Relaxed structures from a DFT study of W at the coincidence interface of Mo(110) with Ta-terminated WC-type TaN(0001)

They can include metastable forms and reference structures, such as a clean host or a free molecule. Learned potentials proposed many of the starting structures, and made any amorphous part.

A slab (Mo90N42Ta56W), relaxed in r2SCAN with the first 43 atoms held:
189
Lattice="0 7.7175 0 -13.6428 0 0 0 0 35.09" pbc="T T F"
N -2.921 0.584 13.675
N -5.828 1.098 13.682
N -8.746 1.564 13.696
N -11.68 2.104 13.707
N -0.978 2.755 13.675
N -3.889 3.339 13.678
N -6.8 3.826 13.684
N -9.723 4.302 13.704
N -12.662 4.89 13.697
N -1.952 5.534 13.675
N -4.857 6.083 13.681
N -7.773 6.551 13.688
N -10.701 7.053 13.709
N 0 7.683 13.682
Ta -1.297 1.133 15.141
Ta -12.984 3.204 15.148
Ta -2.275 3.939 15.149
Ta -0.32 6.031 15.143
Ta -11.999 0.39 15.154
Ta -4.219 1.757 15.163
Ta -7.124 2.152 15.162
Ta -10.029 2.562 15.171
Ta -5.192 4.478 15.163
Ta -8.088 4.849 15.164
Ta -11.01 5.319 15.166
Ta -3.247 6.723 15.158
Ta -6.16 7.177 15.162
Ta -9.056 7.554 15.168
Mo -5.319 0.777 17.499
Mo -13.533 0.854 17.535
Mo -8.064 0.914 17.482
Mo -10.793 0.975 17.549
Mo -6.231 3.389 17.485
Mo -0.805 3.413 17.541
Mo -8.98 3.528 17.492
Mo -4.416 5.9 17.528
Mo -7.147 6.01 17.481
Mo -9.89 6.125 17.516
Mo -2.626 0.784 17.587
Mo -3.522 3.332 17.566
Mo -11.696 3.512 17.573
Mo -12.614 6.034 17.56
Mo -1.721 5.962 17.573
W -13.602 0.019 4.583
Ta -11.996 0.506 6.506
Ta -1.292 1.068 6.499
Ta -4.228 1.623 6.497
Ta -7.133 2.177 6.502
Ta -10.048 2.74 6.502
Ta -12.974 3.228 6.484
Ta -2.278 3.837 6.492
Ta -5.179 4.389 6.5
Ta -8.111 4.929 6.503
Ta -11.052 5.477 6.497
Ta -0.311 6.021 6.484
Ta -3.22 6.594 6.492
Ta -6.148 7.137 6.502
Ta -9.062 7.672 6.497
N -2.943 0.506 7.982
N -5.837 1.073 7.97
N -8.752 1.615 7.969
N -11.682 2.193 7.985
N -0.946 2.748 7.977
N -3.891 3.281 7.966
N -6.81 3.826 7.968
N -9.728 4.366 7.966
N -12.624 4.912 7.969
N -1.972 5.483 7.976
N -4.864 6.035 7.962
N -7.782 6.579 7.971
N -10.683 7.097 7.986
N -13.628 7.68 7.975
Ta -12.003 0.506 9.386
Ta -1.289 1.072 9.38
Ta -4.213 1.625 9.378
Ta -7.137 2.166 9.381
Ta -10.059 2.706 9.384
Ta -12.979 3.272 9.378
Ta -2.262 3.83 9.375
Ta -5.189 4.379 9.377
Ta -8.109 4.918 9.382
Ta -11.028 5.463 9.383
Ta -0.313 6.027 9.376
Ta -3.243 6.586 9.377
Ta -6.163 7.132 9.38
Ta -9.084 7.67 9.383
N -2.915 0.535 10.822
N -5.836 1.074 10.824
N -8.757 1.602 10.832
N -11.681 2.154 10.833
N -0.964 2.729 10.824
N -3.889 3.291 10.821
N -6.809 3.822 10.826
N -9.731 4.354 10.833
N -12.657 4.917 10.829
N -1.939 5.492 10.821
N -4.862 6.042 10.822
N -7.783 6.57 10.829
N -10.705 7.11 10.835
N -13.632 7.681 10.822
Ta -12.008 0.488 12.27
Ta -1.293 1.084 12.26
Ta -4.215 1.649 12.265
Ta -7.134 2.165 12.27
Ta -10.059 2.683 12.276
Ta -12.984 3.258 12.268
Ta -2.267 3.85 12.261
Ta -5.188 4.398 12.266
Ta -8.109 4.907 12.271
Ta -11.034 5.441 12.275
Ta -0.317 6.03 12.262
Ta -3.241 6.611 12.264
Ta -6.161 7.142 12.268
Ta -9.083 7.651 12.274
Mo -4.437 2.126 19.746
Mo -9.879 2.173 19.734
Mo -7.158 2.152 19.708
Mo -10.792 4.747 19.747
Mo -8.065 4.736 19.711
Mo -5.345 4.705 19.73
Mo -8.972 7.315 19.721
Mo -6.251 7.286 19.715
Mo -1.696 2.129 19.784
Mo -12.622 2.165 19.781
Mo -13.529 4.726 19.797
Mo -2.609 4.696 19.769
Mo -11.709 7.318 19.762
Mo -3.524 7.267 19.759
Mo -0.79 7.286 19.798
Mo -13.523 0.862 21.992
Mo -10.792 0.871 21.975
Mo -8.071 0.867 21.955
Mo -5.349 0.854 21.962
Mo -2.622 0.857 21.989
Mo -11.699 3.44 21.983
Mo -8.977 3.443 21.96
Mo -6.257 3.431 21.956
Mo -3.531 3.425 21.981
Mo -0.796 3.435 21.993
Mo -12.609 6.009 21.989
Mo -9.885 6.017 21.967
Mo -7.164 6.008 21.954
Mo -4.44 5.996 21.971
Mo -1.711 6.006 21.993
Mo -12.616 2.149 24.214
Mo -9.885 2.149 24.204
Mo -1.705 2.149 24.215
Mo -7.161 2.15 24.198
Mo -4.437 2.151 24.204
Mo -13.526 4.721 24.214
Mo -10.795 4.721 24.209
Mo -8.068 4.723 24.198
Mo -5.346 4.723 24.201
Mo -2.616 4.721 24.213
Mo -11.705 7.294 24.212
Mo -8.976 7.295 24.2
Mo -6.254 7.295 24.199
Mo -3.527 7.295 24.209
Mo -0.794 7.294 24.215
Mo -10.795 0.861 26.448
Mo -8.07 0.862 26.441
Mo -5.346 0.861 26.443
Mo -2.619 0.862 26.45
Mo -8.978 3.434 26.443
Mo -6.254 3.433 26.441
Mo -3.529 3.434 26.448
Mo -9.886 6.006 26.445
Mo -7.162 6.006 26.44
Mo -4.438 6.006 26.445
Mo -13.527 0.861 26.453
Mo -11.705 3.433 26.45
Mo -0.796 3.434 26.453
Mo -12.616 6.006 26.452
Mo -1.708 6.006 26.451
Mo -12.618 2.145 28.574
Mo -9.887 2.143 28.573
Mo -7.162 2.147 28.57
Mo -4.436 2.152 28.573
Mo -1.706 2.151 28.575
Mo -13.528 4.72 28.575
Mo -10.796 4.716 28.573
Mo -8.07 4.718 28.571
Mo -5.344 4.724 28.572
Mo -2.615 4.725 28.575
Mo -11.707 7.288 28.574
Mo -8.978 7.289 28.572
Mo -6.253 7.295 28.571
Mo -3.526 7.297 28.574
Mo -0.796 7.294 28.575
